Relaxed surfaces of Ta2SnC (P63/mmc)

Miller indices refer to the conventional cell with roughly a = 3.2 Å, c = 13.6 Å. A slab's termination, or an adsorbate's site, needn't be the most stable one. Unless it was free, the lattice is the bulk crystal's, which may come from another functional.

A (0001) slab (2 C, 2 Sn and 4 Ta atoms), relaxed in r2SCAN with the first 3 atoms held:
8
Lattice="3.2543 0 0 -1.6271 2.8183 0 0 0 26.2796" pbc="T T F"
C 0 0 10.867
Ta 0 1.879 11.996
Sn 1.627 0.939 14.283
Sn 0 1.879 7.237
Ta 1.627 0.939 9.726
Ta 0 1.879 16.567
C 0 0 17.721
Ta 1.627 0.939 18.81

A (0001) slab (8 C, 8 Sn and 16 Ta atoms), relaxed in r2SCAN:
32
Lattice="3.2543 0 0 0 11.2731 0 0 0 28.5668" pbc="T T F"
Sn 0 7.513 7.325
Sn 1.627 10.372 7.351
Ta 1.627 0.955 9.739
Ta 0 3.757 9.732
Ta 1.627 6.557 9.713
Ta 0 9.39 9.783
C 1.627 2.849 10.846
C 0 5.626 10.847
C 0 0.015 10.862
C 1.627 8.408 10.87
Ta 0 1.9 11.995
Ta 1.627 4.709 12.004
Ta 0 7.487 12.022
Ta 1.627 10.325 12.025
Sn 1.627 0.934 14.269
Sn 0 3.751 14.289
Sn 1.627 6.571 14.298
Sn 0 9.388 14.278
Ta 0 1.85 16.545
Ta 1.627 4.689 16.541
Ta 0 7.536 16.572
Ta 1.627 10.346 16.563
C 1.627 2.771 17.697
C 0 5.652 17.705
C 1.627 8.485 17.721
C 0 11.263 17.72
Ta 0 3.753 18.784
Ta 1.627 6.592 18.827
Ta 0 9.394 18.835
Ta 1.627 0.92 18.853
Sn 0 1.877 21.242
Sn 1.627 4.736 21.216

A (10-12) slab (10 C, 10 Sn and 20 Ta atoms), relaxed in r2SCAN:
40
Lattice="3.2543 0 0 0 14.7835 0 0 0 27.9198" pbc="T T F"
Sn 0 1.351 7.721
Ta 0 4.121 7.825
C 1.627 5.138 8.719
Ta 1.627 13.799 8.672
C 0 12.401 8.793
Sn 0 8.629 8.913
Ta 1.627 11.051 9.345
Ta 0 5.824 10.013
Ta 1.627 3.319 10.125
Sn 1.627 0.635 10.89
Ta 0 12.907 11.06
C 0 4.11 11.402
C 1.627 11.455 11.438
Sn 1.627 7.669 11.634
Ta 0 10.049 11.849
Ta 0 2.343 12.676
Ta 1.627 4.844 12.679
Ta 1.627 11.92 13.543
Sn 0 14.354 13.581
C 1.627 3.094 13.96
C 0 10.485 13.96
Sn 0 6.617 14.338
Ta 1.627 9.051 14.377
Ta 1.627 1.343 15.241
Ta 0 3.844 15.244
Ta 0 10.922 16.07
Sn 1.627 13.302 16.285
C 0 2.077 16.517
C 1.627 9.516 16.482
Ta 0 8.063 16.86
Sn 1.627 5.552 17.03
Ta 1.627 2.868 17.794
Ta 0 0.363 17.907
Ta 1.627 9.919 18.575
Sn 0 12.342 19.007
C 0 8.569 19.127
C 1.627 1.049 19.201
Ta 1.627 7.171 19.248
Ta 0 2.066 20.095
Sn 0 4.836 20.199
